Relaxed structures from a DFT study of gaseous Rh(hfac)(CO)2; name: dicarbonyl(hexafluoroacetylacetonato)rhodium

They can include metastable forms and fragments. An ion may have rearranged or come apart. Learned potentials proposed many of the starting structures.

The neutral form of Rh(hfac)(CO)2 (7 C, 6 F, 1 H, 4 O and 1 Rh atoms, singlet), relaxed in ωB97X-D3(BJ):
19
pbc="F F F"
Rh -0.848 1.868 0.086
F 0.025 -2.958 -2.094
C -0.717 -1.842 -2.161
F -2.008 -2.197 -2.064
F -0.524 -1.289 -3.366
C -0.367 -0.829 -1.047
O -0.995 0.255 -1.167
C 0.552 -1.201 -0.06
C 0.908 -0.343 0.987
C 1.931 -0.833 2.039
F 2.32 -2.1 1.827
F 3.023 -0.055 2.011
F 1.397 -0.763 3.266
O 0.507 0.828 1.215
H 1.004 -2.188 -0.107
C -0.695 3.323 1.241
O -0.584 4.197 1.96
C -2.086 2.792 -0.958
O -2.843 3.335 -1.609

The cation of Rh(hfac)(CO)2 (7 C, 6 F, 1 H, 4 O and 1 Rh atoms, charge +1, doublet), relaxed in ωB97X-D3(BJ):
19
pbc="F F F"
Rh -0.554 1.812 0.593
F -0.746 -2.413 -2.584
C -1.223 -1.185 -2.39
F -2.548 -1.249 -2.243
F -0.936 -0.431 -3.454
C -0.602 -0.531 -1.13
O -1.08 0.629 -0.91
C 0.365 -1.214 -0.395
C 0.962 -0.666 0.74
C 2.035 -1.468 1.517
F 2.248 -2.66 0.963
F 3.177 -0.775 1.518
F 1.624 -1.639 2.776
O 0.743 0.472 1.269
H 0.666 -2.208 -0.718
C -0.002 2.966 2.112
O 0.34 3.581 2.984
C -1.861 3.132 -0.109
O -2.608 3.847 -0.538

The anion of Rh(hfac)(CO)2 (7 C, 6 F, 1 H, 4 O and 1 Rh atoms, charge -1, doublet), relaxed in ωB97X-D3(BJ):
19
pbc="F F F"
Rh -0.514 1.869 0.659
F 1.894 -2.905 1.048
C 1.694 -1.694 1.628
F 2.935 -1.172 1.843
F 1.197 -1.948 2.87
C 0.81 -0.782 0.823
O 0.605 0.371 1.433
C 0.322 -1.19 -0.418
C -0.498 -0.414 -1.239
C -0.973 -0.952 -2.56
F -0.519 -2.202 -2.831
F -2.331 -1.019 -2.645
F -0.591 -0.177 -3.614
O -0.953 0.804 -1.006
H 0.599 -2.182 -0.771
C -0.115 2.842 2.178
O 0.146 3.428 3.128
C -1.536 3.242 -0.038
O -2.174 4.082 -0.486
